Relaxed structures: I41/a SrZnF4(001) on F-43m GaAs(100)

1 cell of SrZnF4(001) on 2 of GaAs(100), with [010] along [001]; the film is strained by +4.1% and +4.1% in the plane and −3.9% along its normal. The learned potential PET-MAD placed the film on the substrate, for up to three pairs of terminations. DFT then relaxed up to 6 Å on each side of the interface, with the rest of the substrate held and the rest of the film rigid, and the same atoms of each slab alone.

The interface (16 As, 28 F, 16 Ga, 7 Sr and 7 Zn atoms), relaxed in r2SCAN+rVV10:
74
Lattice="3.9949 3.9949 0 -3.9949 3.9949 0 0 0 53.76" pbc="T T F"
Ga -3.994 3.994 6.586
As -0.006 2.286 6.681
As -0.003 5.702 6.68
Ga 1.994 1.995 8.188
Ga 1.993 5.991 8.187
As -2 3.992 9.636
As 1.999 3.991 9.634
Ga 0 0 11.043
Ga 0 3.995 11.043
As 0 1.998 12.455
As 0 5.992 12.455
Ga -1.998 1.998 13.868
Ga 1.998 1.998 13.868
As -1.998 3.995 15.28
As 1.997 3.995 15.28
Ga 0 0 16.693
Ga 0 3.995 16.693
As 0 1.998 18.105
As 0 5.992 18.105
Ga -1.998 1.998 19.517
Ga 1.998 1.998 19.517
As -1.998 3.995 20.93
As 1.997 3.995 20.93
Ga 0 3.995 22.329
Ga 0 0 22.35
As 0 2.014 23.748
As -0.002 5.977 23.748
Ga 1.996 1.998 25.166
Ga 1.996 5.993 25.161
As -2.238 3.992 26.613
As 2.234 3.998 26.614
Ga -0.002 3.995 27.282
F 0.03 2.599 28.839
F -0.036 5.387 28.842
Sr 3.992 3.995 29.248
Zn -0.005 3.991 30.269
F -1.928 3.741 30.666
F 1.92 4.229 30.666
F 0.297 2.073 31.444
F -0.305 5.888 31.45
Zn -2.003 5.98 32.393
Sr 1.994 5.982 32.423
F 1.707 3.639 33.38
F -1.717 4.328 33.38
F -0.33 1.655 34.24
F 0.322 6.312 34.239
Sr -0.005 3.984 35.183
Zn -0.006 7.978 35.187
F 2.321 3.658 36.131
F -2.333 4.31 36.129
F -0.335 2.312 37.014
F 0.325 5.657 37.011
Sr -2.002 5.981 37.959
Zn 1.993 5.981 37.956
F -2.328 3.652 38.904
F 2.319 4.314 38.901
F 0.321 2.317 39.789
F -0.33 5.65 39.789
Zn -0.006 3.983 40.736
Sr -0.005 7.979 40.732
F -1.674 3.658 41.68
F 1.662 4.31 41.679
F 0.313 1.617 42.601
F -0.323 6.356 42.604
Zn -2.002 5.981 43.501
Sr 1.992 5.979 43.543
F 1.583 3.649 44.395
F -1.594 4.318 44.395
F -0.334 1.692 45.449
F 0.331 6.272 45.449
Sr -0.005 3.982 46.277
Zn -0.003 7.977 46.371
F 2.274 3.824 47.159
F -2.282 4.139 47.161

The strained slab of I41/a SrZnF4(001) alone (28 F, 7 Sr and 7 Zn atoms), relaxed in r2SCAN+rVV10:
42
Lattice="3.9949 3.9949 0 -3.9949 3.9949 0 0 0 32" pbc="T T F"
F 0.158 2.266 6.799
F -0.158 5.701 6.798
Zn -0.001 3.984 7.587
Sr -0.002 7.978 7.678
F -1.707 3.647 8.507
F 1.705 4.318 8.511
F 0.331 1.579 9.559
F -0.332 6.384 9.559
Sr 1.997 5.982 10.417
Zn -1.998 5.982 10.453
F 1.624 3.665 11.353
F -1.624 4.304 11.352
F -0.327 1.656 12.281
F 0.324 6.313 12.28
Sr -0.002 3.986 13.223
Zn -0.004 7.979 13.228
F 2.323 3.659 14.172
F -2.33 4.311 14.17
F -0.332 2.314 15.055
F 0.327 5.659 15.052
Sr -1.999 5.982 16
Zn 1.995 5.982 15.997
F -2.326 3.654 16.945
F 2.321 4.316 16.942
F 0.324 2.318 17.83
F -0.327 5.651 17.83
Zn -0.004 3.984 18.777
Sr -0.002 7.981 18.773
F -1.672 3.659 19.721
F 1.665 4.311 19.72
F 0.315 1.619 20.642
F -0.32 6.358 20.645
Zn -2 5.982 21.541
Sr 1.995 5.98 21.584
F 1.585 3.651 22.436
F -1.592 4.319 22.436
F -0.331 1.694 23.49
F 0.333 6.274 23.49
Sr -0.003 3.983 24.318
Zn -0.001 7.978 24.412
F 2.277 3.826 25.2
F -2.28 4.14 25.202

The interface (16 As, 28 F, 16 Ga, 7 Sr and 7 Zn atoms), relaxed in r2SCAN+rVV10:
74
Lattice="3.9949 3.9949 0 -3.9949 3.9949 0 0 0 57.6" pbc="T T F"
As 0.002 5.972 7.107
Ga -1.498 5.989 8.892
Ga 1.494 5.989 8.899
As -1.999 3.994 10.219
As 1.998 3.991 10.22
Ga 0 0.022 11.652
Ga -0.001 3.974 11.651
As 0 1.998 13.067
As 0 5.992 13.067
Ga -1.998 1.998 14.479
Ga 1.998 1.998 14.479
As -1.998 3.995 15.892
As 1.997 3.995 15.892
Ga 0 0 17.304
Ga 0 3.995 17.304
As 0 1.998 18.717
As 0 5.992 18.717
Ga -1.998 1.998 20.129
Ga 1.998 1.998 20.129
As -1.998 3.995 21.541
As 1.997 3.995 21.541
Ga 0 0 22.954
Ga 0 3.995 22.954
As 0.026 1.996 24.377
As -0.031 5.992 24.361
Ga 1.982 5.989 25.722
Ga -1.982 5.99 25.85
As -2.078 3.924 27.218
As 1.913 4.058 27.219
Ga -0.095 0.462 28.567
Ga -0.096 3.526 28.579
As 0.678 1.989 30.152
F 2.3 3.799 32.031
F -1.338 4.386 32.036
Sr -1.491 2.087 32.899
Zn -1.528 6.09 32.861
F 0.199 6.428 33.721
F 0.776 1.751 33.787
F -1.186 3.684 34.778
F 2.139 4.454 34.77
Sr -3.52 4.06 35.646
Zn 0.481 4.058 35.685
F 0.832 2.382 36.59
F 0.103 5.739 36.574
F -1.852 3.726 37.499
F 2.794 4.388 37.498
Zn -1.529 2.059 38.445
Sr -1.528 6.056 38.441
F 0.14 2.386 39.388
F 0.798 5.729 39.39
F 2.797 3.733 40.27
F -1.857 4.384 40.272
Zn -3.525 4.058 41.215
Sr 0.47 4.057 41.218
F 0.144 1.729 42.162
F 0.796 6.386 42.16
F 2.143 3.726 43.048
F -1.201 4.388 43.047
Sr -1.528 2.061 43.991
Zn -1.529 6.054 43.995
F 0.798 1.734 44.939
F 0.14 6.381 44.937
F -1.21 3.688 45.859
F 2.149 4.433 45.863
Sr -3.526 4.055 46.802
Zn 0.47 4.057 46.759
F 0.878 2.394 47.653
F 0.06 5.721 47.653
F -1.857 3.763 48.708
F 2.803 4.349 48.708
Sr -1.528 6.053 49.536
Zn -1.526 2.058 49.63
F 0.19 2.215 50.42
F 0.751 5.895 50.418
